Relaxed crystal structures

Ti3Co2Au3 (P4/mmm), relaxed in r2SCAN:
{"group": "P4/mmm", "cell": {"a": 2.936, "c": 14.166}, "sites": [["Au", "1a", 0, 0, 0], ["Au", "2h", 0.5, 0.5, 0.1487], ["Ti", "2g", 0, 0, 0.2839], ["Co", "2h", 0.5, 0.5, 0.3957], ["Ti", "1b", 0, 0, 0.5]]}

Ta3Co2Au3 (P4/mmm), relaxed in r2SCAN:
{"group": "P4/mmm", "cell": {"a": 2.909, "c": 15.063}, "sites": [["Au", "1a", 0, 0, 0], ["Au", "2h", 0.5, 0.5, 0.141], ["Ta", "2g", 0, 0, 0.2766], ["Co", "2h", 0.5, 0.5, 0.3892], ["Ta", "1b", 0, 0, 0.5]]}

Ta3Co2Au3 (P2/m), relaxed in r2SCAN:
{"group": "P2/m", "cell": {"a": 4.684, "b": 3.024, "c": 18.213, "beta": 95.08}, "sites": [["Au", "2m", 0.8299, 0, 0.0656], ["Au", "2n", 0.3359, 0.5, 0.0721], ["Ta", "2m", 0.5146, 0, 0.2037], ["Au", "2n", 1.0027, 0.5, 0.2009], ["Ta", "2m", 0.185, 0, 0.326], ["Co", "2n", 0.678, 0.5, 0.3226], ["Ta", "2m", 0.7356, 0, 0.4399], ["Co", "2n", 0.2446, 0.5, 0.4439]]}

Ta3Co2Au3 (P2/m), relaxed in r2SCAN:
{"group": "P2/m", "cell": {"a": 4.626, "b": 3.028, "c": 36.596, "beta": 88.34}, "sites": [["Au", "2m", 0.2442, 0, 0.0253], ["Au", "2n", 0.74, 0.5, 0.0435], ["Au", "2m", 0.7241, 0, 0.1124], ["Au", "2n", 0.2283, 0.5, 0.0943], ["Ta", "2m", 1.213, 0, 0.1607], ["Co", "2n", 0.71, 0.5, 0.1713], ["Ta", "2m", 0.6993, 0, 0.2238], ["Co", "2n", 1.1999, 0.5, 0.2202], ["Ta", "2m", 0.1875, 0, 0.2815], ["Co", "2n", 0.6892, 0.5, 0.281], ["Ta", "2m", 0.6723, 0, 0.3388], ["Co", "2n", 0.1716, 0.5, 0.3398], ["Ta", "2m", 1.0177, 0, 0.4007], ["Au", "2n", 0.5076, 0.5, 0.402], ["Ta", "2m", 0.3314, 0, 0.4681], ["Au", "2n", 0.8322, 0.5, 0.4658]]}

Nb3Co2Au3 (P2/m), relaxed in r2SCAN:
{"group": "P2/m", "cell": {"a": 4.816, "b": 2.905, "c": 18.374, "beta": 90.97}, "sites": [["Au", "2m", 0.8312, 0, 0.0659], ["Au", "2n", 0.336, 0.5, 0.0709], ["Nb", "2m", 0.5019, 0, 0.2049], ["Au", "2n", -0.0053, 0.5, 0.1994], ["Nb", "2m", 0.1714, 0, 0.3264], ["Co", "2n", 0.6568, 0.5, 0.3199], ["Nb", "2m", 0.7544, 0, 0.4374], ["Co", "2n", 0.274, 0.5, 0.4455]]}

Mo3Co2Au3 (P2/m), relaxed in r2SCAN:
{"group": "P2/m", "cell": {"a": 4.457, "b": 2.752, "c": 20.285, "beta": 102.98}, "sites": [["Au", "2m", 0.7928, 0, 0.0418], ["Au", "2n", 0.3559, 0.5, 0.1033], ["Mo", "2m", 0.4921, 0, 0.2367], ["Au", "2n", 0.9423, 0.5, 0.1879], ["Mo", "2m", 0.0759, 0, 0.318], ["Co", "2n", 0.6047, 0.5, 0.346], ["Mo", "2m", 0.7294, 0, 0.4573], ["Co", "2n", 0.1982, 0.5, 0.4286]]}

Mo3Co2Cu3 (P2/m), relaxed in r2SCAN:
{"group": "P2/m", "cell": {"a": 4.568, "b": 2.631, "c": 17.154, "beta": 90.75}, "sites": [["Cu", "2m", 0.8359, 0, 0.0601], ["Cu", "2n", 0.3324, 0.5, 0.058], ["Mo", "2m", 0.5028, 0, 0.1893], ["Cu", "2n", 0.9976, 0.5, 0.1783], ["Mo", "2m", 0.1567, 0, 0.3101], ["Co", "2n", 0.6593, 0.5, 0.3113], ["Mo", "2m", 0.8086, 0, 0.4376], ["Co", "2n", 0.3183, 0.5, 0.4364]]}

Co2Pt3Ge3 (Pbam), relaxed in r2SCAN:
{"group": "Pbam", "cell": {"a": 5.393, "b": 11.137, "c": 3.973}, "sites": [["Ge", "2a", 0, 0, 0], ["Ge", "4h", 0.509, 0.1441, 0.5], ["Pt", "2c", 0, 0.5, 0], ["Co", "4g", 0.2746, 0.2314, 0], ["Pt", "4h", 0.4858, 0.3656, 0.5]]}

Co2Pt3Ge3 (Pbam), no spin, relaxed in r2SCAN:
{"group": "Pbam", "cell": {"a": 5.544, "b": 11.505, "c": 3.575}, "sites": [["Ge", "2a", 0, 0, 0], ["Ge", "4h", 0.3732, 0.1598, 0.5], ["Pt", "2c", 0, 0.5, 0], ["Co", "4g", 0.1175, 0.204, 0], ["Pt", "4h", 0.3043, 0.3738, 0.5]]}

Nb3Co2Au3 (P4/mmm), relaxed in r2SCAN:
{"group": "P4/mmm", "cell": {"a": 2.88, "c": 15.415}, "sites": [["Au", "1a", 0, 0, 0], ["Au", "2h", 0.5, 0.5, 0.1396], ["Nb", "2g", 0, 0, 0.2759], ["Co", "2h", 0.5, 0.5, 0.3872], ["Nb", "1b", 0, 0, 0.5]]}

Nb3Co2Au3 (Pmma), relaxed in r2SCAN:
{"group": "Pmma", "cell": {"a": 4.465, "b": 2.772, "c": 20.557}, "sites": [["Nb", "2e", 0.25, 0, 0.1017], ["Nb", "2e", 0.25, 0, 0.6848], ["Nb", "2e", 0.25, 0, 0.4517], ["Au", "2f", 0.25, 0.5, 0.9648], ["Au", "2f", 0.25, 0.5, 0.8338], ["Au", "2f", 0.25, 0.5, 0.237], ["Co", "2f", 0.25, 0.5, 0.3577], ["Co", "2f", 0.25, 0.5, 0.5696]]}

Nb3Co2Au3 (P4mm), relaxed in r2SCAN:
{"group": "P4mm", "cell": {"a": 2.894, "c": 15.186}, "sites": [["Au", "1a", 0, 0, 0], ["Au", "1b", 0.5, 0.5, 0.1438], ["Nb", "1a", 0, 0, 0.2809], ["Co", "1b", 0.5, 0.5, 0.3919], ["Co", "1a", 0, 0, 0.4775], ["Nb", "1b", 0.5, 0.5, 0.5889], ["Au", "1a", 0, 0, 0.7311], ["Nb", "1b", 0.5, 0.5, 0.8668]]}
